Relaxed structures from a DFT study of these cases:
- an O vacancy with 2 N in place of 2 O beside it near the interface of amorphous Al2O3 on amorphous InGaZnO4
- an O vacancy near the interface of amorphous Al2O3 on amorphous InGaZnO4

They can include metastable forms and reference structures, such as a clean host or a free molecule. Learned potentials proposed many of the starting structures, and made any amorphous part.

A periodic cell (Al52Ga20In20N2O155Zn20, charge +4), relaxed in r2SCAN:
269
Lattice="11 0 0 0 11 0 0 0 25.6374" pbc="T T T"
In 2.459 3.732 0.137
Ga 8.348 3.709 0.178
O 0.351 9.97 0.242
O 7.448 9.435 0.256
Zn 3.509 0.496 0.627
O 5.635 7.076 0.645
Zn 6.875 0.255 0.809
In 9.379 9.164 0.902
Ga 5.626 5.14 0.999
In 3.566 7.485 1.019
O 9.077 5.271 1.077
O 5.643 3.097 1.194
O 3.706 5.248 1.196
In 10.947 6.226 1.194
O 1.418 7.737 1.286
Zn 10.93 3.065 1.495
O 0.352 1.107 1.639
O 2.919 2.143 1.574
O 9.041 2.676 1.608
O 3.343 9.867 1.682
Zn 1.443 9.662 1.877
O 8.731 10.682 2.233
O 1.037 4.624 2.422
O 9.592 7.638 2.48
O 5.814 0.466 2.636
O 6.427 5.359 2.66
Ga 5.381 2.348 2.819
Zn 8.313 5.946 2.791
Ga 10.267 0.498 2.939
Zn 3.173 4.672 2.923
O 4.068 7.613 3.059
Ga 2.434 1.837 3.316
Zn 8.53 2.868 3.407
In 4.354 9.747 3.529
O 0.304 9.941 3.491
O 3.866 3.015 3.817
In 7.425 10.76 3.924
O 6.738 2.724 4.034
Ga 10.28 8.396 4.021
O 0.845 2.406 4.109
Ga 0.414 4.275 4.116
O 9.577 4.404 4.099
In 5.522 6.461 4.151
Zn 2.476 7.22 4.195
O 3 0.347 4.284
O 9.347 1.145 4.402
O 6.183 9.114 4.395
O 3.562 5.556 4.625
O 0.578 7.249 4.65
O 7.743 6.422 4.761
Zn 1.614 10.129 5.027
O 8.979 9.301 5.074
O 3.07 8.842 5.164
O 1.205 4.657 5.737
Ga 6.492 2.443 5.839
O 7.159 0.631 5.881
In 3.297 3.843 5.943
In 7.351 8.097 5.949
In 8.745 4.815 5.959
Zn 0.518 2.435 6.123
In 9.461 0.057 6.27
Zn 3.49 0.769 6.318
O 5.486 6.881 6.298
O 4.785 2.228 6.415
Zn 0.975 6.444 6.473
O 0.466 10.439 6.526
O 2.237 2.162 6.728
N 7.21 3.843 6.912
N 10.002 6.375 6.878
O 9.454 7.448 7.04
In 3.997 8.236 6.952
O 10.095 3.084 7.182
O 4.438 10.342 7.224
Zn 5.873 5.243 7.508
O 1.854 7.767 7.568
O 4.137 4.391 7.779
O 7.104 8.883 7.814
In 6.512 10.889 7.8
Ga 0.852 9.358 7.98
O 8.64 0.488 8.097
In 8.199 2.596 8.44
Ga 4.504 2.668 8.497
O 6.205 1.853 8.703
O 10.298 9.233 8.926
O 4.35 8.31 9.028
O 3.582 1.15 9.145
In 0.142 3.353 9.065
Ga 4.02 10.261 9.164
O 2.123 9.852 9.252
O 6.223 5.889 9.396
O 0.063 1.33 9.494
Zn 2.345 7.701 9.636
O 9.202 3.945 9.697
In 6.448 8.183 9.743
O 5.826 10.358 9.846
Zn 1.809 0.718 9.878
In 9.596 0.001 10.049
O 1.777 4.049 9.976
Zn 8.023 5.329 10.225
O 4.57 3.476 10.302
Ga 10.057 8.004 10.331
O 0.58 7.007 10.413
O 8.347 7.244 10.38
O 8.189 1.496 10.535
Ga 4.795 5.294 10.493
Zn 6.242 1.234 10.605
O 3.341 6.475 10.739
Ga 2.952 3.048 11.165
O 9.784 9.471 11.465
O 2.177 1.472 11.612
In 1.286 5.434 11.661
O 3.416 9.372 11.811
In 9.167 2.768 11.867
Ga 4.275 7.574 12.03
O 5.952 8.522 12.035
O 5.477 5.981 12.126
O 5.232 1.277 12.198
O 10.898 3.8 12.188
O 8.055 4.65 12.258
Zn 7.426 6.492 12.445
Zn 4.968 10.391 12.415
O 2.911 4.301 12.475
O 10.166 1.069 12.778
Ga 1 1.295 13.008
Ga 2.307 9.142 13.315
Ga 9.855 9.086 13.254
O 8.33 7.907 13.406
Zn 4.327 4.928 13.535
O 3.248 7.37 13.511
O 0.569 8.325 13.451
O 7.819 2.24 13.648
Ga 5.938 2.061 13.67
O 0.644 5.664 13.669
Ga 6.705 8.616 13.888
O 1.589 10.797 13.873
O 5.898 3.869 13.963
Al 0.06 4.052 14.021
Al 7.734 4.127 13.999
O 6.214 10.344 14.08
O 1.011 2.583 14.277
Al 0.66 7.045 14.691
In 9.321 1.12 14.824
O 9.419 3.868 14.77
O 9.541 10.023 14.764
O 7.458 5.684 14.941
O 3.177 9.295 15.077
Al 3.662 7.571 15.34
O 5.737 7.694 15.25
O 5.305 1.542 15.358
O 4.147 5.759 15.359
Al 1.994 10.489 15.621
Al 6.147 0.028 15.712
O 10.236 7.298 15.669
O 3.069 3.474 15.805
Al 5.847 5.775 15.841
O 1.997 6.843 15.774
Al 1.409 2.569 16.047
Al 8.653 6.564 16.011
O 0.648 4.313 16.068
Al 2.432 5.108 16.089
O 7.791 0.411 16.214
O 2.263 1.052 16.285
Al 9.877 9.023 16.25
O 10.543 1.941 16.439
Al 4.597 2.847 16.4
O 8.188 8.3 16.37
O 0.57 9.677 16.363
Al 9.836 3.649 16.648
O 5.779 4.163 16.74
O 5.549 9.814 16.825
Al 6.532 8.281 16.956
O 8.924 5.198 17.136
O 8.098 2.856 17.227
O 3.971 7.716 17.3
O 6.667 6.438 17.367
Al 7.31 4.369 17.605
O 2.771 10.227 17.711
Al 7.896 1.212 17.778
O 4.304 2 17.905
O 2.503 5.253 17.855
Al 4.213 9.353 17.866
O 1.534 2.608 18.049
Al 2.652 1.104 18.12
Al 1.054 9.618 18.066
Al 2.746 6.914 18.329
O 10.154 9.11 18.422
O 10.31 3.553 18.511
Al 10.888 1.824 18.635
O 1.375 7.98 18.598
O 6.494 0.573 18.667
O 9.325 0.84 18.739
Al 1.172 4.322 18.655
O 6.769 8.537 18.733
O 0.863 0.224 18.826
O 0.136 5.743 19.027
Al 7.23 6.822 19.142
O 7.493 4.753 19.329
Al 9.46 5.05 19.299
Al 10.705 7.456 19.287
Al 5.108 1.539 19.433
O 8.962 6.848 19.357
O 4.58 9.371 19.65
Al 9.482 10.308 19.6
Al 6.402 9.999 19.797
O 3.382 0.907 19.867
O 3.512 6.752 19.918
O 1.95 4.222 20.318
O 5.976 2.829 20.421
O 5.994 6.418 20.361
O 0.442 1.936 20.45
O 8.017 10.181 20.517
Al 0.962 0.213 20.698
Al 6.157 4.655 20.75
Al 4.865 7.781 20.731
O 5.599 0.36 20.91
O 2.084 9.787 20.851
Al 3.768 10.485 20.938
Al 2.993 5.478 21.017
O 0.094 7.51 21.026
O 10.457 10.329 21.035
O 9.703 4.715 21.069
Al 1.345 3.005 21.458
O 6.21 8.787 21.49
O 4.42 4.579 21.616
Al 6.549 1.68 21.718
Al 1.687 8.177 21.747
Al 0.118 5.784 21.803
O 3.632 8.239 22.002
O 1.884 6.312 22.098
Al 7.644 9.54 22.116
O 8.229 2.162 22.228
Al 8.757 3.913 22.338
O 7.168 4.759 22.298
O 2.748 2.402 22.425
O 0.972 0.467 22.529
O 0.582 4.034 22.619
Al 4.198 3.307 22.821
Al 10.635 10.194 22.821
O 3.886 10.896 22.773
O 9.1 9.006 22.981
O 7.099 0.002 23.136
O 5.63 2.289 23.118
Al 2.475 0.834 23.249
O 10.182 5.99 23.319
O 0.81 8.871 23.275
Al 4.133 7.854 23.617
Al 6.604 5.68 23.71
O 5.066 6.411 23.65
Al 8.398 1.239 23.783
Al 9.353 7.426 23.793
Al 5.366 10.755 23.756
O 9.231 3.708 24.114
O 9.939 0.427 24.176
Al 10.939 4.318 24.2
O 7.645 7.067 24.228
O 5.333 9.055 24.261
O 4.097 3.436 24.591
O 2.808 8.018 24.778
O 2.123 0.689 24.93
Al 5.701 2.557 25.037
Al 1.056 8.448 25.005
O 6.668 4.498 25.11
O 7.494 1.893 25.186
O 0.476 2.745 25.242
Al 6.523 8.117 25.189
O 5.201 0.725 25.269
O 1.006 5.217 25.313
O 10.304 7.732 25.277
Al 0.393 0.837 25.404

A periodic cell (Al52Ga20In20N2O155Zn20, charge +3, net moment 1 μB), relaxed in r2SCAN:
269
Lattice="11 0 0 0 11 0 0 0 25.6374" pbc="T T T"
Ga 8.352 3.699 0.183
In 2.46 3.759 0.166
O 0.334 9.969 0.24
O 7.456 9.45 0.255
Zn 3.495 0.509 0.626
O 5.636 7.104 0.644
Zn 6.872 0.257 0.838
In 9.38 9.148 0.916
Ga 5.654 5.171 1.018
In 3.56 7.498 1.014
O 9.082 5.259 1.066
O 5.661 3.107 1.213
O 3.728 5.263 1.194
In 10.952 6.216 1.188
O 1.408 7.746 1.248
Zn 10.935 3.06 1.528
O 0.334 1.093 1.643
O 2.907 2.152 1.56
O 9.042 2.653 1.6
O 3.33 9.89 1.684
Zn 1.432 9.659 1.879
O 8.722 10.636 2.284
O 1.05 4.646 2.395
O 9.6 7.63 2.489
O 5.839 0.458 2.674
O 6.433 5.43 2.68
Ga 5.421 2.349 2.84
Zn 8.35 5.906 2.814
Ga 10.263 0.471 2.949
Zn 3.302 4.723 2.953
O 4.023 7.63 3.047
Ga 2.465 1.865 3.311
Zn 8.561 2.813 3.413
In 4.344 9.756 3.531
O 0.296 9.926 3.497
O 3.897 3.025 3.808
O 6.765 2.766 4.04
O 9.605 4.397 4.021
Ga 10.263 8.382 4.047
In 7.42 10.635 3.975
O 0.875 2.454 4.072
Ga 0.453 4.335 4.109
In 5.61 6.66 4.144
O 2.993 0.367 4.288
Zn 2.486 7.198 4.265
O 9.385 1.142 4.421
O 6.161 8.996 4.38
O 3.639 5.595 4.646
O 0.587 7.284 4.667
O 7.816 6.433 4.782
Zn 1.611 10.12 5.022
O 3.084 8.861 5.17
O 8.993 9.272 5.168
O 1.202 4.741 5.732
Ga 6.487 2.459 5.833
O 7.147 0.629 5.865
In 8.804 4.742 5.91
Zn 0.519 2.355 6.031
In 3.262 3.917 5.958
In 7.542 7.945 6.176
In 9.46 0.107 6.313
Zn 3.471 0.823 6.314
O 5.532 6.929 6.309
O 4.774 2.273 6.405
Zn 0.751 6.541 6.538
O 0.485 10.519 6.523
O 2.223 2.224 6.736
N 7.224 3.852 6.896
N 9.916 6.122 7.047
In 4.024 8.271 6.951
O 10.075 2.922 7.103
O 4.414 10.391 7.223
Zn 5.866 5.257 7.413
O 1.841 7.821 7.561
O 8.98 6.824 7.726
O 4.136 4.436 7.782
In 6.478 10.927 7.796
O 7.075 8.937 7.874
Ga 0.869 9.419 7.975
O 8.596 0.499 8.127
In 8.183 2.618 8.453
Ga 4.492 2.709 8.48
O 6.184 1.887 8.695
In 0.144 3.392 8.938
O 10.28 9.282 8.862
O 4.31 8.374 9.029
O 3.551 1.212 9.129
Ga 3.98 10.319 9.164
O 6.215 6.004 9.267
O 2.095 9.924 9.272
Zn 8.213 5.673 9.379
O 0.03 1.394 9.502
O 9.217 4.073 9.58
Zn 2.341 7.687 9.596
In 6.392 8.262 9.784
Zn 1.778 0.79 9.874
O 1.746 4.07 9.941
O 5.778 10.426 9.859
In 9.584 0.057 10.073
O 4.578 3.511 10.287
Ga 10.058 8.047 10.253
Ga 4.862 5.329 10.425
O 0.574 7.038 10.403
O 8.331 7.303 10.422
O 8.177 1.587 10.522
Zn 6.215 1.304 10.605
O 3.369 6.479 10.693
Ga 2.939 3.102 11.137
O 9.809 9.491 11.436
O 2.189 1.514 11.611
In 1.252 5.441 11.648
In 9.149 2.866 11.847
O 3.414 9.372 11.816
Ga 4.276 7.565 11.999
O 5.938 8.546 11.993
O 5.532 5.992 12.057
O 5.244 1.281 12.22
O 10.938 3.785 12.191
Zn 7.615 6.401 12.176
O 8.114 4.6 12.413
Zn 4.983 10.39 12.415
O 2.899 4.339 12.464
O 10.148 1.113 12.743
Ga 0.986 1.315 12.983
Ga 9.84 9.041 13.219
O 8.341 7.843 13.344
Ga 2.3 9.134 13.299
Zn 4.364 4.961 13.475
O 3.274 7.35 13.495
O 0.568 8.308 13.452
Ga 5.936 2.072 13.693
O 7.805 2.221 13.719
O 0.627 5.655 13.677
Ga 6.711 8.525 13.833
O 1.569 10.798 13.846
O 5.88 3.875 14.018
Al 0.06 4.038 14.024
Al 7.743 4.109 14.076
O 6.233 10.267 14.072
O 1.003 2.567 14.293
Al 0.659 7.031 14.699
O 9.534 10.001 14.723
In 9.326 1.11 14.808
O 9.445 3.836 14.825
O 7.475 5.631 15.045
O 3.147 9.275 15.067
O 5.743 7.656 15.24
Al 3.667 7.551 15.326
O 5.313 1.501 15.368
O 4.145 5.736 15.355
Al 1.967 10.482 15.59
O 10.237 7.282 15.682
Al 6.171 10.983 15.687
O 3.075 3.444 15.816
O 2.004 6.823 15.768
Al 5.84 5.736 15.854
Al 1.416 2.551 16.058
O 0.668 4.296 16.105
Al 2.453 5.087 16.088
Al 8.664 6.537 16.058
O 7.807 0.374 16.22
Al 9.864 9.015 16.216
O 2.26 1.025 16.287
Al 4.601 2.812 16.404
O 8.19 8.278 16.377
O 0.551 9.675 16.358
O 10.552 1.911 16.464
Al 9.847 3.624 16.668
O 5.763 4.136 16.78
O 5.551 9.792 16.816
Al 6.526 8.255 16.949
O 8.095 2.841 17.235
O 8.945 5.181 17.198
O 3.977 7.704 17.295
O 6.657 6.419 17.391
Al 7.305 4.353 17.62
O 2.769 10.206 17.726
Al 7.897 1.191 17.776
O 4.301 1.964 17.909
O 2.519 5.239 17.858
Al 4.216 9.341 17.862
Al 2.651 1.077 18.123
O 1.545 2.587 18.057
Al 1.047 9.602 18.06
Al 2.751 6.903 18.324
O 10.161 9.097 18.441
O 10.322 3.531 18.523
Al 10.891 1.802 18.628
Al 1.174 4.309 18.641
O 1.377 7.965 18.589
O 6.495 0.559 18.673
O 9.323 0.825 18.746
O 6.767 8.527 18.732
O 0.862 0.205 18.829
O 0.138 5.734 19.016
Al 7.226 6.815 19.151
O 7.485 4.737 19.345
Al 9.461 5.042 19.282
Al 10.705 7.446 19.285
Al 5.104 1.521 19.44
O 8.959 6.841 19.366
Al 9.483 10.295 19.607
O 4.581 9.361 19.651
Al 6.403 9.988 19.795
O 3.377 0.891 19.881
O 3.51 6.745 19.92
O 1.945 4.216 20.316
O 5.963 2.817 20.43
O 5.991 6.41 20.371
O 0.445 1.92 20.451
O 8.016 10.17 20.521
Al 0.963 0.2 20.7
Al 4.864 7.774 20.731
Al 6.154 4.645 20.755
O 5.597 0.347 20.916
O 2.08 9.773 20.857
Al 3.765 10.467 20.946
Al 2.989 5.47 21.016
O 0.095 7.498 21.024
O 10.454 10.322 21.043
O 9.702 4.71 21.059
Al 1.341 2.998 21.453
O 6.211 8.777 21.494
O 4.415 4.572 21.625
Al 6.543 1.671 21.726
Al 0.112 5.773 21.801
Al 1.681 8.167 21.752
O 3.633 8.239 22.001
O 1.881 6.302 22.1
Al 7.638 9.54 22.121
O 8.222 2.166 22.225
Al 8.758 3.917 22.336
O 7.165 4.757 22.306
O 2.741 2.401 22.431
O 0.973 0.456 22.53
O 0.571 4.022 22.616
Al 4.191 3.303 22.833
Al 10.632 10.192 22.828
O 3.883 10.895 22.782
O 9.094 9.007 22.986
O 7.097 0.01 23.134
O 5.621 2.279 23.128
Al 2.469 0.832 23.254
O 10.162 5.979 23.31
O 0.801 8.86 23.279
Al 4.141 7.866 23.616
Al 6.601 5.684 23.715
O 5.065 6.417 23.65
Al 8.399 1.253 23.785
Al 9.35 7.423 23.792
Al 5.366 10.773 23.765
O 9.231 3.689 24.111
O 9.936 0.436 24.174
Al 10.942 4.296 24.206
O 7.641 7.073 24.229
O 5.343 9.068 24.255
O 4.091 3.433 24.603
O 2.815 8.036 24.77
O 2.108 0.682 24.93
Al 1.053 8.443 25.012
Al 5.697 2.565 25.055
O 6.668 4.507 25.119
O 7.487 1.895 25.189
Al 6.529 8.134 25.188
O 5.2 0.729 25.287
O 0.472 2.749 25.26
O 1.013 5.227 25.288
O 10.295 7.724 25.276
Al 0.382 0.84 25.413

A periodic cell (Al52Ga20In20N2O155Zn20, charge +4, net moment 2 μB), relaxed in r2SCAN:
269
Lattice="11 0 0 0 11 0 0 0 25.6374" pbc="T T T"
In 2.52 3.794 0.192
O 0.264 9.91 0.224
Ga 8.369 3.662 0.31
O 7.439 9.486 0.325
Zn 3.512 0.491 0.601
O 5.628 7.157 0.704
Zn 6.83 0.298 0.764
In 9.362 9.116 0.912
Ga 5.683 5.216 1.02
In 3.529 7.503 0.996
O 9.027 5.239 1.132
In 10.913 6.18 1.114
O 5.712 3.136 1.222
O 3.759 5.277 1.198
O 1.368 7.725 1.2
O 2.946 2.154 1.535
O 0.45 0.906 1.738
O 9.2 2.611 1.68
O 3.325 9.854 1.653
Zn 0.128 2.915 1.762
Zn 1.417 9.652 1.853
O 1.122 4.822 2.394
O 8.781 10.608 2.417
O 9.561 7.601 2.463
O 5.821 0.433 2.638
O 6.423 5.42 2.72
Ga 5.493 2.343 2.829
Zn 3.277 4.686 2.935
Zn 8.34 5.898 2.877
O 3.96 7.593 3.049
Ga 10.338 0.367 3.059
Ga 2.538 1.85 3.297
Zn 8.698 2.784 3.482
In 4.273 9.707 3.525
O 0.337 9.784 3.548
O 3.978 3.004 3.795
O 0.964 2.67 3.85
In 7.33 10.557 3.917
O 6.874 2.665 4.034
Ga 10.25 8.286 4.031
O 9.657 4.418 4.101
Ga 0.508 4.577 4.113
In 5.501 6.562 4.159
Zn 2.424 7.161 4.218
O 2.971 0.32 4.252
O 6.104 8.921 4.387
O 9.797 1.22 4.62
O 0.503 7.043 4.606
O 3.575 5.54 4.652
O 7.879 6.371 4.863
O 8.964 9.212 5.114
Zn 1.62 10.129 5.062
O 3.024 8.784 5.185
O 7.197 0.551 5.81
Zn 0.337 2.286 5.763
Ga 6.484 2.397 5.819
O 1.212 4.702 5.806
In 3.236 3.805 5.938
In 8.819 4.691 5.976
In 7.408 7.983 6.053
O 5.501 6.846 6.314
In 9.442 10.947 6.326
O 4.768 2.177 6.394
Zn 3.408 0.766 6.456
O 2.067 2.111 6.506
Zn 0.877 6.457 6.52
O 0.454 10.362 6.545
N 7.207 3.793 6.901
In 3.984 8.189 6.952
O 10.076 3.054 7.061
N 9.97 6.157 7.229
O 4.423 10.298 7.205
Zn 5.871 5.189 7.487
O 9.167 7.008 7.63
O 1.812 7.737 7.592
O 4.12 4.349 7.752
O 7.093 8.879 7.837
In 6.478 10.875 7.78
Ga 0.843 9.333 8.015
O 8.592 0.461 8.108
In 8.192 2.57 8.444
Ga 4.518 2.665 8.506
O 6.19 1.826 8.705
In 0.167 3.343 8.867
O 10.252 9.216 8.897
O 3.515 1.137 8.984
O 4.332 8.284 9.019
Ga 3.995 10.232 9.161
O 2.107 9.841 9.278
O 0.042 1.328 9.403
O 6.22 5.857 9.372
Zn 2.325 7.672 9.649
O 9.238 3.922 9.659
Zn 1.783 0.737 9.837
In 6.423 8.166 9.76
O 5.786 10.352 9.832
O 1.718 4.045 9.93
In 9.603 0.012 10.066
Zn 8.043 5.307 10.172
O 4.537 3.464 10.293
Ga 10.014 7.992 10.313
O 0.55 7.014 10.41
O 8.306 7.227 10.444
O 8.185 1.502 10.527
Ga 4.797 5.283 10.492
Zn 6.255 1.201 10.614
O 3.34 6.463 10.732
Ga 2.893 3.083 11.134
O 9.776 9.464 11.451
O 2.171 1.479 11.564
In 1.228 5.429 11.646
In 9.188 2.792 11.832
O 3.423 9.368 11.797
Ga 4.274 7.564 12.027
O 5.955 8.518 12.026
O 5.48 5.978 12.111
O 5.237 1.265 12.195
O 10.91 3.798 12.21
O 8.066 4.657 12.232
Zn 7.455 6.513 12.393
Zn 4.96 10.384 12.438
O 2.883 4.323 12.451
O 10.174 1.063 12.72
Ga 1.002 1.303 12.979
Ga 9.858 9.095 13.249
Ga 2.309 9.144 13.303
O 8.341 7.916 13.406
Zn 4.313 4.921 13.523
O 3.247 7.377 13.505
O 0.572 8.341 13.451
O 7.83 2.25 13.621
Ga 5.948 2.068 13.657
O 0.616 5.689 13.659
O 1.615 10.815 13.844
O 5.901 3.877 13.934
Ga 6.716 8.614 13.89
Al 0.073 4.066 14.043
Al 7.74 4.142 13.976
O 6.219 10.343 14.075
O 1.012 2.575 14.262
Al 0.657 7.06 14.694
In 9.327 1.137 14.798
O 9.417 3.87 14.765
O 9.553 10.044 14.754
O 7.467 5.694 14.931
O 3.186 9.308 15.063
O 5.734 7.703 15.242
O 5.313 1.554 15.345
O 4.151 5.77 15.344
Al 3.664 7.582 15.336
Al 2.01 10.512 15.595
Al 6.153 0.04 15.705
O 10.237 7.32 15.677
O 3.08 3.486 15.784
Al 5.852 5.793 15.824
O 2.001 6.852 15.768
Al 1.42 2.578 16.03
O 0.66 4.322 16.024
Al 8.649 6.585 16.012
Al 2.446 5.12 16.084
O 7.797 0.433 16.198
O 2.284 1.07 16.273
Al 9.883 9.049 16.255
O 0.588 9.699 16.337
O 10.55 1.949 16.419
Al 4.606 2.859 16.389
O 8.184 8.327 16.352
Al 9.828 3.65 16.633
O 5.783 4.181 16.717
O 5.551 9.827 16.816
Al 6.534 8.297 16.953
O 8.924 5.21 17.134
O 8.097 2.877 17.226
O 3.972 7.727 17.303
O 6.673 6.459 17.351
Al 7.299 4.387 17.601
O 2.792 10.257 17.707
Al 7.901 1.229 17.766
O 4.323 2.031 17.905
O 2.525 5.256 17.852
Al 4.221 9.366 17.867
O 1.548 2.63 18.034
Al 1.074 9.648 18.038
Al 2.674 1.133 18.112
Al 2.742 6.924 18.334
O 10.155 9.137 18.378
O 10.329 3.568 18.471
Al 10.896 1.838 18.617
Al 1.169 4.344 18.644
O 1.391 8.021 18.586
O 6.496 0.6 18.653
O 9.334 0.854 18.718
O 6.756 8.556 18.731
O 0.871 0.239 18.81
O 0.137 5.791 18.885
Al 7.226 6.838 19.142
Al 9.473 5.092 19.204
Al 10.713 7.481 19.24
O 7.481 4.803 19.316
O 8.965 6.888 19.317
Al 5.132 1.585 19.447
Al 9.484 10.322 19.58
O 4.577 9.4 19.654
Al 6.4 10.034 19.789
O 3.385 0.958 19.866
O 3.474 6.773 19.943
O 0.442 1.944 20.425
O 5.994 2.869 20.447
O 1.881 4.27 20.352
O 5.982 6.453 20.366
O 8.018 10.207 20.497
Al 0.962 0.223 20.681
Al 4.857 7.813 20.738
Al 6.176 4.689 20.774
O 5.611 0.411 20.9
O 9.771 4.735 20.938
O 2.1 9.816 20.857
Al 3.778 10.543 20.923
O 0.111 7.514 20.983
O 10.46 10.33 21.017
Al 2.959 5.506 21.055
Al 1.292 3.016 21.466
O 6.196 8.841 21.508
O 4.402 4.614 21.638
Al 1.679 8.195 21.74
Al 6.618 1.719 21.758
Al 0.056 5.811 21.787
O 3.611 8.225 22.01
Al 7.625 9.638 22.12
O 8.273 2.339 22.23
O 1.816 6.294 22.154
O 7.196 4.86 22.319
Al 8.879 4.165 22.376
O 0.956 0.498 22.508
O 2.701 2.453 22.476
O 0.42 3.951 22.652
Al 4.191 3.329 22.829
Al 10.613 10.231 22.815
O 3.887 10.947 22.754
O 9.068 9.062 22.989
O 7.102 0.136 23.082
O 5.642 2.344 23.13
O 9.814 5.919 23.114
Al 2.453 0.839 23.25
O 0.778 8.883 23.253
Al 4.141 7.918 23.625
Al 6.59 5.734 23.74
O 5.047 6.461 23.716
Al 9.264 7.44 23.739
Al 5.387 10.845 23.717
Al 8.56 1.556 23.822
O 9.97 0.506 24.192
O 9.266 3.519 24.22
Al 0.009 3.956 24.32
O 7.59 7.142 24.277
O 5.334 9.141 24.267
O 4.108 3.472 24.603
O 2.794 8.052 24.756
O 2.105 0.562 24.92
Al 5.719 2.626 25.044
Al 1.024 8.423 24.976
O 6.689 4.54 25.131
O 0.959 5.128 25.239
O 10.274 7.662 25.202
Al 6.491 8.193 25.224
O 5.199 0.785 25.257
O 7.504 1.937 25.255
O 0.554 2.62 25.408
Al 0.402 0.751 25.463
